Relaxed point defects in Li2MgGeSe4 (I-4)

Each is one defect in a periodic cell, named by the atoms that it adds and removes. Nearby atoms may have rearranged, and its site needn't be the most stable one. Unless it was free, the lattice is the bulk crystal's, which may come from another functional.

Se in place of one Li atom (Ge6Li11Mg6Se25, charge +2, atomic moments summing to 0.6 μB), relaxed in r2SCAN:
48
Lattice="2.9701 -8.9103 -5.5356 2.9701 8.9103 -5.5356 8.9103 -2.9701 5.5356" pbc="T T T"
Li 5.915 0.029 -11.02
Li 5.881 -3.02 -8.354
Ge 9.027 -0.129 -8.19
Se 4.302 -4.561 -6.981
Se 7.53 -1.457 -6.981
Se 4.256 1.359 -6.998
Mg 5.985 -5.907 -5.649
Li 8.915 -2.997 -5.574
Mg 5.968 0.008 -5.594
Mg 11.909 -0.066 -5.491
Li 8.898 2.855 -5.479
Mg 5.788 5.949 -5.456
Se 13.247 -4.348 -4.152
Se 4.532 -1.622 -4.219
Se 4.715 -7.596 -4.063
Se 7.381 -4.382 -4.139
Se 10.431 -1.617 -4.117
Se 7.312 1.564 -4.104
Se 4.496 4.261 -4.121
Se 3.249 -5.697 -2.999
Ge 6.025 -2.901 -2.962
Ge 11.814 -3.03 -2.847
Li 2.941 -0.007 -2.832
Li 8.885 -0.003 -2.753
Ge 5.914 2.928 -2.776
Li 8.923 -6.003 -2.749
Ge 11.751 3.068 -2.659
Li 8.902 5.913 -2.692
Se 4.58 -4.337 -1.505
Se 4.547 1.512 -1.466
Se 10.533 -10.326 -1.403
Se 7.341 -7.559 -1.36
Se 10.507 -4.367 -1.415
Se 7.205 -1.628 -1.406
Se 1.339 -1.521 -1.404
Se 10.468 1.584 -1.391
Se 7.259 4.328 -1.437
Li 11.884 -5.959 -0.082
Mg 8.889 -2.979 -0.008
Li 5.896 0.018 -0.006
Li 11.826 0.003 -0.017
Mg 8.83 2.947 0.021
Se 7.456 -4.57 1.404
Se 4.387 -1.421 1.401
Se 10.276 -1.377 1.394
Se 7.469 1.321 1.431
Se 10.225 -7.154 1.461
Ge 8.889 -0.025 2.75

Se in place of one Mg atom (Ge6Li12Mg5Se25, charge -2), loosely relaxed in r2SCAN:
48
Lattice="2.9701 -8.9103 -5.5356 2.9701 8.9103 -5.5356 8.9103 -2.9701 5.5356" pbc="T T T"
Li 6.006 -2.755 -8.274
Li 6.06 2.898 -8.235
Se 4.237 1.387 -7.077
Se 4.322 -4.441 -6.994
Se 7.459 -1.093 -6.918
Li 8.785 -2.843 -5.722
Mg 5.931 -5.87 -5.598
Li 3.035 2.993 -5.57
Li 9.079 2.662 -5.298
Se 4.375 -0.56 -5.08
Se 10.413 -1.558 -4.282
Se 4.609 -7.517 -4.197
Se 7.38 -4.32 -4.177
Se 13.237 -4.274 -4.192
Se 7.201 1.539 -4.162
Se 4.575 4.42 -4.11
Se 4.178 -2.21 -3.285
Li 8.909 -6.005 -3.007
Ge 11.785 -2.903 -2.887
Li 8.796 -0.003 -2.88
Li 3.276 0.194 -2.899
Ge 5.954 -8.925 -2.791
Ge 6.041 3.014 -2.845
Ge 11.908 2.921 -2.747
Ge 6.105 -3.229 -2.511
Se 10.37 -4.391 -1.684
Se 7.417 -7.486 -1.552
Se 10.55 -10.258 -1.486
Se 10.473 1.525 -1.478
Se 7.337 4.47 -1.459
Se 1.3 -1.618 -1.353
Se 4.664 1.698 -1.39
Se 7.44 -1.669 -1.321
Se 4.792 -4.664 -1.119
Mg 8.937 -8.87 -0.053
Li 11.926 -5.628 -0.108
Mg 3.071 -3.021 -0.103
Li 5.951 -0.039 -0.105
Mg 8.928 3.022 -0.092
Li 11.874 -11.826 -0.009
Mg 9.106 -3.026 0.056
Se 4.393 -1.358 1.349
Se 7.566 1.339 1.292
Se 10.343 -7.303 1.405
Se 7.602 -4.604 1.422
Se 10.401 -1.328 1.481
Li 5.973 -2.947 2.681
Ge 8.953 0.059 2.722

Se in place of one Mg atom (Ge6Li12Mg5Se25, charge +1, atomic moments summing to 0.6 μB), relaxed in r2SCAN:
48
Lattice="2.9701 -8.9103 -5.5356 2.9701 8.9103 -5.5356 8.9103 -2.9701 5.5356" pbc="T T T"
Li 5.903 -2.957 -8.354
Se 4.287 1.506 -7.168
Se 4.354 -4.533 -6.975
Se 7.526 -1.368 -7.018
Li 8.886 -2.942 -5.586
Mg 5.93 5.929 -5.552
Mg 5.941 -5.912 -5.525
Se 5.591 0.225 -5.197
Se 4.567 -7.581 -4.188
Se 13.269 -4.348 -4.181
Se 10.483 -1.617 -4.192
Se 7.378 -4.326 -4.11
Se 4.527 4.3 -4.149
Se 7.319 1.566 -4.021
Se 4.467 -1.675 -3.884
Li 3.062 -5.924 -2.919
Ge 11.853 -3.009 -2.869
Ge 5.952 -8.915 -2.815
Li 8.95 -5.962 -2.767
Ge 11.862 2.924 -2.798
Ge 6.031 -3.051 -2.678
Li 8.974 -0.17 -2.735
Ge 5.866 3.017 -2.71
Li 2.862 0.063 -2.623
Se 10.534 -10.308 -1.456
Se 7.311 -7.526 -1.47
Se 10.478 1.524 -1.483
Se 4.566 -4.41 -1.427
Se 10.545 -4.35 -1.439
Se 1.3 -1.627 -1.411
Se 7.322 -1.6 -1.357
Se 4.577 1.577 -1.38
Se 7.307 4.37 -1.448
Mg 8.931 -8.906 -0.052
Li 5.942 -6.007 -0.072
Li 11.897 -5.935 -0.054
Mg 8.938 -3.008 0.046
Li 5.943 -0.009 0.032
Li 11.836 -0.022 -0.031
Mg 8.903 2.93 -0.036
Se 10.319 -7.297 1.384
Se 7.492 -4.641 1.388
Se 4.368 -1.398 1.405
Se 10.328 -1.376 1.438
Se 7.528 1.349 1.415
Li 5.972 -2.975 2.726
Ge 8.928 0.004 2.76
Li 8.89 -2.97 5.501

Se in place of one Mg atom (Ge6Li12Mg5Se25, charge -1, atomic moments summing to 0.6 μB), loosely relaxed in r2SCAN:
48
Lattice="2.9701 -8.9103 -5.5356 2.9701 8.9103 -5.5356 8.9103 -2.9701 5.5356" pbc="T T T"
Li 6.022 -2.767 -8.264
Se 4.292 1.511 -7.14
Se 4.366 -4.465 -6.964
Se 7.515 -1.136 -6.91
Li 8.831 -2.913 -5.746
Mg 5.961 -5.89 -5.546
Li 3.046 -2.863 -5.51
Li 8.982 2.654 -5.402
Se 4.661 -0.253 -5.03
Se 10.444 -1.636 -4.267
Se 4.623 -7.55 -4.195
Se 13.268 -4.299 -4.186
Se 7.044 1.472 -4.228
Se 7.424 -4.345 -4.118
Se 4.508 4.407 -4.119
Se 4.255 -2.027 -3.392
Li 8.77 -0.087 -2.962
Ge 11.87 -2.904 -2.864
Ge 5.98 -8.939 -2.791
Li 3.122 -5.991 -2.787
Li 8.995 -5.942 -2.816
Li 3.06 0.206 -2.785
Ge 11.881 2.915 -2.789
Ge 5.929 2.99 -2.841
Ge 6.098 -3.209 -2.542
Se 10.419 1.518 -1.554
Se 10.553 -10.276 -1.494
Se 7.413 -7.503 -1.524
Se 10.56 -4.34 -1.479
Se 7.329 4.397 -1.528
Se 1.293 -1.62 -1.406
Se 7.411 -1.643 -1.355
Se 4.624 1.648 -1.381
Se 4.718 -4.599 -1.193
Mg 3.01 -3.01 -0.065
Li 11.881 0.05 -0.088
Mg 8.927 3.005 -0.093
Li 11.883 -11.835 -0.023
Mg 8.934 -8.913 -0.048
Li 5.975 -0.014 -0.049
Mg 9.044 -2.986 0.064
Se 4.395 -1.373 1.336
Se 10.338 -7.333 1.407
Se 7.565 -4.642 1.354
Se 7.553 1.395 1.361
Se 10.365 -1.287 1.451
Li 5.973 -2.97 2.645
Ge 8.943 0.078 2.749

Se in place of one Ge atom (Ge5Li12Mg6Se25, charge +2), relaxed in r2SCAN:
48
Lattice="2.9701 -8.9103 -5.5356 2.9701 8.9103 -5.5356 8.9103 -2.9701 5.5356" pbc="T T T"
Li 5.696 -3.191 -8.55
Ge 8.711 -0.241 -8.426
Se 7.401 -1.783 -7.28
Se 4.407 1.358 -7.02
Se 4.264 -4.468 -6.871
Mg 6.079 -0.173 -5.846
Li 14.762 -2.982 -5.539
Li 8.803 -2.928 -5.527
Mg 5.862 -5.807 -5.418
Li 3.036 -2.853 -5.375
Mg 11.904 -0.061 -5.317
Se 8.154 1.165 -4.924
Se 13.186 -4.385 -4.178
Se 4.608 4.223 -4.2
Se 4.522 -7.595 -4.148
Se 10.489 -1.744 -4.091
Se 4.676 -1.4 -4.098
Se 7.354 -4.29 -4.031
Li 2.952 -5.914 -2.807
Ge 5.995 -2.823 -2.766
Li 9.097 -0.1 -2.814
Li 2.893 0.005 -2.783
Se 5.954 2.895 -2.772
Li 9.096 -5.642 -2.74
Ge 11.898 -3.04 -2.729
Ge 11.871 3.001 -2.7
Li 8.907 5.978 -2.695
Se 4.572 -4.264 -1.545
Se 7.357 -1.456 -1.402
Se 10.531 1.56 -1.372
Se 4.498 1.679 -1.355
Se 7.216 4.347 -1.371
Se 10.447 -10.26 -1.345
Se 1.346 -1.558 -1.343
Se 10.567 -4.298 -1.246
Se 6.859 -7.862 -1.094
Li 6.08 -5.53 -0.12
Li 11.862 -0.164 -0.062
Mg 3.047 -2.925 -0.04
Li 5.978 0.076 -0.002
Mg 8.835 2.847 0.045
Mg 8.911 -2.861 0.089
Se 10.279 -7.222 1.447
Se 4.435 -1.334 1.415
Se 7.532 -4.475 1.538
Se 10.264 -1.253 1.532
Se 7.388 1.407 1.576
Ge 8.842 0.058 2.886

Se in place of one Ge atom (Ge5Li12Mg6Se25, charge +1, atomic moments summing to 0.6 μB), loosely relaxed in r2SCAN:
48
Lattice="2.9701 -8.9103 -5.5356 2.9701 8.9103 -5.5356 8.9103 -2.9701 5.5356" pbc="T T T"
Li 5.817 -3.211 -8.53
Ge 8.699 -0.205 -8.322
Li 5.895 3.001 -8.292
Se 7.398 -1.744 -7.153
Se 4.368 1.364 -6.977
Se 4.336 -4.532 -6.88
Mg 6.065 -0.105 -5.745
Li 8.888 -3.021 -5.551
Mg 5.918 -5.963 -5.457
Li 14.776 -2.96 -5.518
Li 3.048 -2.935 -5.42
Mg 11.862 -0.058 -5.344
Se 7.977 1.371 -4.774
Se 4.567 4.277 -4.35
Se 4.483 -7.583 -4.059
Se 13.249 -4.384 -4.127
Se 7.344 -4.347 -4.06
Se 10.482 -1.738 -4.065
Se 4.642 -1.471 -4.132
Ge 5.987 -2.863 -2.799
Li 2.924 0.01 -2.803
Li 9.01 -0.049 -2.842
Se 5.915 2.916 -2.782
Li 9.08 -5.688 -2.75
Ge 11.913 -3.042 -2.724
Ge 11.866 3.017 -2.731
Se 4.547 -4.236 -1.536
Se 10.454 -10.246 -1.355
Se 1.335 -1.516 -1.395
Se 7.352 -1.499 -1.427
Se 10.497 1.583 -1.437
Se 7.358 4.374 -1.412
Se 10.581 -4.341 -1.269
Se 4.497 1.482 -1.345
Se 6.823 -7.816 -1.019
Li 6.058 -5.499 -0.132
Li 11.824 -0.079 -0.097
Mg 3.012 -2.874 -0.036
Mg 8.945 -2.872 0.04
Li 5.989 0.024 0.039
Mg 8.876 2.91 0.031
Se 10.27 -7.242 1.438
Se 7.555 -4.453 1.486
Se 4.391 -1.314 1.475
Se 10.279 -1.261 1.492
Se 7.447 1.412 1.547
Li 5.955 -2.929 2.82
Ge 8.874 0.05 2.865

Li in place of one Se atom (Ge6Li13Mg6Se23, charge +3), relaxed in r2SCAN:
48
Lattice="2.9701 -8.9103 -5.5356 2.9701 8.9103 -5.5356 8.9103 -2.9701 5.5356" pbc="T T T"
Li 5.88 -3.1 -8.41
Ge 8.859 -0.062 -8.226
Li 5.893 2.964 -8.185
Se 7.593 -1.685 -7.022
Se 4.228 1.324 -6.995
Se 4.362 -4.524 -6.904
Mg 5.644 -0.502 -6.045
Li 2.956 -2.963 -5.495
Li 14.796 -2.979 -5.499
Mg 11.942 -0.073 -5.512
Li 8.848 -3.2 -5.417
Mg 5.733 -5.94 -5.285
Se 10.547 -1.828 -4.286
Se 4.494 4.221 -4.314
Se 13.299 -4.437 -4.127
Se 4.508 -1.52 -4.061
Se 4.413 -7.63 -3.937
Se 7.268 -4.457 -3.855
Li 8.768 2.791 -3.437
Ge 11.847 -3.113 -2.818
Li 2.821 -0.009 -2.76
Ge 5.869 -2.896 -2.732
Li 9.195 -0.527 -2.721
Li 8.962 -6.203 -2.574
Ge 5.391 3.303 -2.449
Se 10.304 1.594 -1.703
Se 7.343 4.23 -1.694
Se 10.564 -10.317 -1.43
Se 10.473 -4.405 -1.399
Se 4.508 -4.268 -1.358
Se 1.253 -1.597 -1.407
Se 7.273 -1.491 -1.431
Se 4.439 1.607 -1.292
Se 7.104 -7.673 -1.134
Li 6.701 -5.286 -1.075
Li 11.652 -0.029 -0.202
Mg 8.964 -2.855 -0.028
Mg 2.953 -2.836 0.034
Li 6.001 0.07 0.042
Mg 8.887 2.891 0.058
Se 7.55 -4.565 1.298
Se 10.343 -7.349 1.436
Se 10.342 -1.31 1.439
Se 4.354 -1.237 1.396
Se 7.516 1.352 1.494
Li 6.05 -2.738 2.579
Ge 8.949 -5.946 2.674
Ge 8.953 0.012 2.815

Li in place of one Se atom (Ge6Li13Mg6Se23, charge -1), relaxed in r2SCAN:
48
Lattice="2.9701 -8.9103 -5.5356 2.9701 8.9103 -5.5356 8.9103 -2.9701 5.5356" pbc="T T T"
Ge 8.931 -0.079 -8.271
Li 5.947 2.921 -8.224
Li 5.863 -2.831 -7.904
Se 4.125 1.538 -7.105
Se 4.226 -4.548 -6.73
Se 7.534 -1.109 -6.669
Se 7.104 3.263 -5.967
Li 8.762 -3.186 -5.626
Li 3.068 -2.617 -5.459
Mg 6.065 0.792 -5.547
Li 3.087 8.771 -5.536
Mg 5.901 -5.908 -5.34
Mg 5.798 5.413 -5.308
Se 10.561 -1.785 -4.406
Se 4.773 -1.126 -4.272
Se 13.336 -4.442 -4.064
Se 4.517 -7.613 -4.017
Se 7.179 -4.275 -3.861
Li 8.357 3.128 -3.703
Se 4.157 4.336 -3.731
Li 9.002 -5.946 -2.945
Ge 11.874 -3.014 -2.857
Ge 5.666 2.553 -2.881
Li 9.3 -0.414 -2.793
Li 8.859 5.957 -2.708
Ge 5.662 -2.657 -2.554
Li 3.061 -0.032 -2.647
Se 10.381 1.622 -1.716
Se 7.503 -7.604 -1.565
Se 7.258 4.169 -1.588
Li 6.355 -5.358 -1.477
Se 10.449 -4.315 -1.489
Se 7.436 -1.285 -1.463
Se 10.606 -10.405 -1.431
Se 1.503 -1.82 -1.379
Se 4.422 1.477 -1.097
Mg 8.93 -2.773 -0.06
Mg 8.902 2.975 -0.052
Mg 9.061 -8.936 -0.042
Li 11.723 0.156 0.022
Li 5.92 -0.086 0.141
Se 10.447 -7.255 1.343
Se 7.595 -4.565 1.279
Se 4.223 -1.576 1.401
Se 7.629 1.31 1.43
Se 10.395 -1.392 1.525
Ge 8.998 -5.939 2.658
Ge 8.994 -0.01 2.84

Li in place of one Ge atom (Ge5Li13Mg6Se24, charge -3), relaxed in r2SCAN:
48
Lattice="2.9701 -8.9103 -5.5356 2.9701 8.9103 -5.5356 8.9103 -2.9701 5.5356" pbc="T T T"
Li 5.961 -0.007 -11.055
Li 6.035 -3.092 -8.315
Ge 8.919 -0.054 -8.295
Li 5.902 2.962 -8.094
Se 4.296 -4.593 -6.918
Se 7.597 -1.459 -6.949
Se 4.297 1.349 -6.795
Mg 5.93 -6.103 -5.565
Li 8.907 2.837 -5.588
Li 9.044 -2.973 -5.497
Mg 6.112 0.016 -5.459
Mg 11.877 -0.02 -5.543
Mg 5.783 5.944 -5.5
Se 7.274 -4.332 -4.175
Se 4.558 -1.623 -4.171
Se 7.468 1.554 -4.178
Se 4.448 4.406 -4.192
Se 4.475 -7.539 -3.974
Se 13.368 -4.341 -3.984
Se 10.524 -1.55 -3.997
Li 8.928 -5.948 -2.975
Ge 5.912 -2.986 -2.785
Li 3.064 0.075 -2.785
Li 8.829 0.083 -2.819
Li 5.954 2.984 -2.763
Ge 11.93 -2.963 -2.717
Li 8.82 5.845 -2.717
Se 10.504 -10.334 -1.456
Se 7.402 -7.525 -1.529
Se 10.48 -4.395 -1.471
Se 1.373 -1.497 -1.547
Se 10.477 1.631 -1.465
Se 4.572 -4.317 -1.363
Se 7.279 -1.58 -1.439
Se 4.466 1.483 -1.38
Se 7.391 4.472 -1.309
Li 5.818 0.021 -0.052
Li 11.849 -5.953 -0.006
Mg 8.902 -2.96 -0.037
Li 11.858 0.155 0.011
Mg 8.937 3.129 -0.028
Se 7.516 -4.597 1.336
Se 7.581 1.342 1.328
Se 4.345 -1.402 1.414
Se 10.3 -1.35 1.374
Se 10.313 -7.334 1.454
Ge 8.886 -5.917 2.746
Ge 8.907 -0.006 2.742

Li in place of one Ge atom (Ge5Li13Mg6Se24, charge -2, atomic moments summing to 0.6 μB), loosely relaxed in r2SCAN:
48
Lattice="2.9701 -8.9103 -5.5356 2.9701 8.9103 -5.5356 8.9103 -2.9701 5.5356" pbc="T T T"
Li 5.979 -3.029 -8.279
Ge 8.916 -0.023 -8.294
Li 5.905 2.957 -8.138
Se 7.61 -1.448 -6.951
Se 4.286 -4.566 -6.936
Se 4.317 1.344 -6.818
Mg 5.9 -6.053 -5.568
Li 2.982 -8.903 -5.535
Li 9.023 -2.996 -5.516
Mg 6.091 -0.002 -5.458
Mg 11.869 -0.02 -5.538
Li 8.899 2.865 -5.547
Mg 5.844 5.919 -5.461
Se 7.287 -4.348 -4.165
Se 4.555 -1.645 -4.168
Se 7.46 1.523 -4.133
Se 4.402 4.408 -4.143
Se 4.481 -7.534 -4.001
Se 13.357 -4.328 -4.015
Se 10.519 -1.586 -4.027
Li 8.923 -5.948 -2.904
Ge 5.91 -3 -2.783
Li 2.989 -0.005 -2.807
Li 8.873 0.035 -2.784
Li 8.893 5.922 -2.779
Ge 11.927 -2.968 -2.723
Li 6.006 2.981 -2.719
Se 10.507 -10.306 -1.463
Se 7.372 -7.513 -1.492
Se 10.494 -4.388 -1.455
Se 1.371 -1.551 -1.482
Se 4.4 1.489 -1.455
Se 4.575 -4.346 -1.362
Se 7.276 -1.592 -1.442
Se 10.502 1.613 -1.43
Se 7.433 4.516 -1.404
Li 5.885 0.076 -0.105
Mg 8.939 3.136 -0.052
Li 11.836 -5.96 -0.002
Mg 8.896 -2.974 -0.036
Li 11.859 0.06 0.029
Se 7.571 1.38 1.326
Se 7.528 -4.606 1.362
Se 10.282 -1.363 1.387
Se 4.356 -1.325 1.37
Se 10.312 -7.344 1.456
Ge 8.9 0.015 2.732
Ge 8.899 -5.939 2.758

Mg in place of one Se atom (Ge6Li12Mg7Se23, charge +2), relaxed in r2SCAN:
48
Lattice="2.9701 -8.9103 -5.5356 2.9701 8.9103 -5.5356 8.9103 -2.9701 5.5356" pbc="T T T"
Li 5.949 -3.221 -8.343
Ge 8.673 -0.027 -8.111
Li 5.934 3.043 -8.097
Se 4.216 1.384 -6.967
Se 4.342 -4.587 -6.875
Se 7.397 -1.594 -6.888
Mg 5.569 -0.341 -5.765
Mg 5.952 -6.047 -5.502
Li 8.825 -3.205 -5.524
Li 14.748 -2.897 -5.466
Mg 11.881 -0.039 -5.485
Mg 5.825 6.047 -5.374
Se 10.557 -1.862 -4.268
Se 4.532 4.217 -4.227
Se 13.346 -4.476 -4.086
Se 4.393 -1.627 -3.968
Mg 8.639 2.45 -4.04
Se 4.442 -7.495 -3.944
Se 7.24 -4.438 -3.871
Ge 6.085 2.791 -3.019
Li 9.254 -5.876 -2.924
Ge 11.919 -3.106 -2.811
Ge 5.859 -2.903 -2.658
Li 9.246 -0.648 -2.622
Li 2.932 0.078 -2.621
Se 10.189 1.613 -1.841
Se 7.269 4.376 -1.571
Se 10.471 -10.27 -1.466
Se 4.654 1.605 -1.456
Li 6.858 -5.268 -1.351
Se 10.516 -4.37 -1.359
Se 1.221 -1.576 -1.382
Se 7.256 -1.479 -1.383
Se 4.572 -4.259 -1.183
Se 6.813 -7.659 -0.819
Li 11.703 0.081 -0.107
Mg 8.846 3.05 -0.085
Li 11.86 -6.004 0.023
Mg 8.939 -2.855 0.002
Li 5.852 0.067 0.071
Se 7.492 -4.586 1.298
Se 7.588 1.334 1.362
Se 10.326 -7.351 1.468
Se 10.342 -1.347 1.46
Se 4.236 -1.193 1.578
Ge 8.936 -5.925 2.689
Li 5.839 -2.868 2.766
Ge 8.938 0.012 2.792

Mg in place of one Se atom (Ge6Li12Mg7Se23, charge +1, atomic moments summing to 0.6 μB), loosely relaxed in r2SCAN:
48
Lattice="2.9701 -8.9103 -5.5356 2.9701 8.9103 -5.5356 8.9103 -2.9701 5.5356" pbc="T T T"
Li 5.916 0.02 -10.965
Li 5.952 -3.215 -8.37
Li 5.934 3.069 -8.162
Ge 8.715 -0.03 -8.06
Se 4.237 1.385 -7.017
Se 4.372 -4.593 -6.883
Se 7.397 -1.609 -6.884
Se 9.785 1.245 -6.29
Mg 5.577 -0.325 -5.783
Mg 5.947 -6.073 -5.487
Li 8.808 -3.242 -5.528
Mg 11.925 -0.029 -5.468
Mg 5.862 6.121 -5.352
Se 10.586 -1.907 -4.324
Se 4.524 4.25 -4.272
Se 13.314 -4.536 -4.126
Se 4.384 -1.632 -4.025
Se 4.473 -7.512 -3.897
Mg 8.679 2.485 -3.914
Se 7.234 -4.464 -3.848
Ge 6.056 2.792 -3.06
Li 9.258 -5.794 -2.86
Ge 11.931 -3.127 -2.835
Li 9.176 -0.688 -2.768
Ge 5.821 -2.909 -2.675
Li 2.954 0.111 -2.68
Li 8.882 5.994 -2.738
Se 10.013 1.468 -1.85
Se 7.262 4.345 -1.58
Se 7.231 -1.449 -1.458
Se 4.637 1.612 -1.475
Se 10.523 -10.305 -1.419
Li 6.815 -5.255 -1.253
Se 10.527 -4.316 -1.323
Se 1.414 -1.414 -1.339
Se 4.514 -4.246 -1.224
Li 11.676 0.106 -0.189
Mg 8.786 2.925 -0.104
Li 11.842 -6.036 0.005
Mg 8.873 -2.809 -0.004
Li 5.846 0.07 0.066
Se 7.433 -4.513 1.257
Se 10.364 -7.371 1.446
Se 10.325 -1.306 1.422
Se 7.508 1.34 1.474
Se 4.311 -1.202 1.672
Ge 8.967 -5.89 2.777
Ge 8.938 0.001 2.815

Ge in place of one Se atom (Ge7Li12Mg6Se23, charge -2), relaxed in r2SCAN:
48
Lattice="2.9701 -8.9103 -5.5356 2.9701 8.9103 -5.5356 8.9103 -2.9701 5.5356" pbc="T T T"
Li 5.764 -2.852 -8.108
Li 6.018 2.865 -8.08
Se 7.56 -1.334 -6.97
Se 4.21 1.394 -7.02
Se 4.216 -4.567 -6.868
Se 7.343 3.719 -6.07
Mg 5.808 0.009 -5.61
Mg 5.974 -5.905 -5.526
Li 8.82 -2.965 -5.536
Li 3.001 3.063 -5.501
Mg 5.894 5.665 -5.305
Ge 7.207 1.8 -4.426
Se 4.463 -1.582 -4.256
Se 10.479 -1.547 -4.28
Se 13.258 -4.315 -4.151
Se 4.578 -7.526 -4.081
Se 7.262 -4.266 -4.143
Se 4.254 4.456 -3.829
Li 8.871 -5.865 -3.015
Li 8.987 0.17 -2.998
Ge 11.798 -2.922 -2.881
Ge 5.989 -8.927 -2.792
Li 3.074 -0.021 -2.819
Ge 5.868 2.974 -2.814
Li 8.86 5.852 -2.79
Ge 5.727 -3.003 -2.603
Se 7.502 -7.553 -1.561
Se 10.4 -4.325 -1.578
Se 7.412 -1.371 -1.618
Se 10.575 -10.39 -1.489
Se 10.561 1.638 -1.48
Se 1.579 -1.674 -1.357
Se 4.548 1.559 -1.373
Se 7.233 4.424 -1.386
Mg 8.908 -2.783 -0.16
Mg 9.055 -8.924 -0.056
Li 11.755 -5.826 -0.058
Li 5.996 -0.037 -0.075
Mg 8.891 3.013 -0.089
Li 0.116 -0.053 -0.016
Li 6.46 -6.201 0.243
Se 7.719 -4.492 1.432
Se 4.366 -1.416 1.372
Se 10.368 -1.356 1.413
Se 7.567 1.347 1.366
Se 10.419 -7.339 1.467
Ge 8.941 -0.014 2.734
Ge 9.058 -5.907 2.787

Ge in place of one Se atom (Ge7Li12Mg6Se23, charge -1, atomic moments summing to 0.5 μB), relaxed in r2SCAN:
48
Lattice="2.9701 -8.9103 -5.5356 2.9701 8.9103 -5.5356 8.9103 -2.9701 5.5356" pbc="T T T"
Li 5.949 2.856 -8.243
Li 5.75 -2.875 -8.051
Se 7.64 -1.388 -6.96
Se 4.259 1.404 -7.029
Se 4.209 -4.564 -6.816
Se 7.143 3.635 -6.096
Mg 5.872 -0.076 -5.712
Mg 5.961 -5.883 -5.468
Li 8.881 -3.005 -5.475
Li 2.972 3.06 -5.536
Mg 5.819 5.694 -5.324
Ge 7.125 1.891 -4.393
Se 10.543 -1.584 -4.264
Se 4.529 -1.483 -4.181
Se 4.579 -7.57 -4.097
Se 13.287 -4.344 -4.12
Se 7.262 -4.244 -4.096
Se 4.201 4.471 -3.822
Li 8.902 -5.85 -2.996
Li 9.008 -0.003 -2.972
Ge 6.008 -8.962 -2.832
Ge 11.84 -2.956 -2.848
Li 3.053 0.015 -2.762
Li 8.88 5.884 -2.806
Ge 5.785 3.058 -2.727
Ge 5.752 -2.961 -2.562
Se 7.519 -7.6 -1.602
Se 7.433 -1.37 -1.565
Se 10.582 -10.401 -1.492
Se 10.433 -4.317 -1.534
Se 10.504 1.606 -1.542
Se 1.509 -1.688 -1.396
Se 7.267 4.417 -1.391
Se 4.551 1.59 -1.316
Mg 9.078 -8.933 -0.066
Li 6.449 -6.014 -0.098
Mg 8.94 -2.777 -0.108
Mg 8.912 2.987 -0.062
Li 11.822 -5.761 0
Li 0.096 -0.07 -0.029
Li 6.021 -0.021 -0.046
Se 4.368 -1.446 1.316
Se 10.415 -7.307 1.423
Se 7.669 -4.5 1.397
Se 10.394 -1.341 1.446
Se 7.582 1.353 1.398
Ge 9.006 -5.931 2.742
Ge 8.954 -0.008 2.762

Ge in place of one Li atom (Ge7Li11Mg6Se24, charge +3), loosely relaxed in r2SCAN:
48
Lattice="2.9701 -8.9103 -5.5356 2.9701 8.9103 -5.5356 8.9103 -2.9701 5.5356" pbc="T T T"
Li 6.037 -3.071 -8.255
Ge 8.927 -0.176 -8.22
Se 4.408 1.467 -6.989
Se 4.343 -4.552 -6.936
Se 7.497 -1.45 -6.905
Mg 6.002 -5.933 -5.608
Li 2.996 -2.889 -5.578
Li 3.008 2.975 -5.552
Li 8.833 2.99 -5.581
Li 8.856 -3.031 -5.459
Mg 5.935 0.025 -5.474
Mg 5.96 5.868 -5.425
Se 13.372 -4.273 -4.172
Se 10.494 -1.571 -4.173
Se 4.464 -7.624 -4.145
Se 7.277 -4.378 -4.069
Se 4.52 -1.601 -4.106
Se 7.359 1.626 -4.094
Se 4.527 4.284 -4.075
Li 8.913 -5.951 -2.838
Li 2.85 -5.784 -2.795
Ge 5.901 -2.971 -2.765
Ge 11.884 -2.791 -2.756
Li 8.837 -0.029 -2.78
Li 3.115 0.071 -2.774
Ge 11.686 2.997 -2.831
Ge 5.953 2.94 -2.742
Li 8.799 5.819 -2.748
Se 10.619 -4.359 -1.57
Se 7.237 -7.513 -1.497
Se 4.491 -4.356 -1.461
Se 10.586 -10.377 -1.36
Se 7.291 -1.614 -1.426
Se 1.297 -1.484 -1.376
Se 4.632 1.531 -1.375
Se 10.506 1.556 -1.43
Se 7.258 4.355 -1.359
Mg 8.958 -3.005 -0.102
Mg 8.845 2.89 -0.058
Ge 0.011 -0.003 0.002
Li 5.992 -0.045 0
Mg 8.86 -8.784 0.054
Se 10.265 -7.119 1.409
Se 7.445 -4.495 1.374
Se 4.393 -1.391 1.442
Se 10.398 -1.447 1.39
Se 7.565 1.255 1.488
Ge 9.102 -0.028 2.704
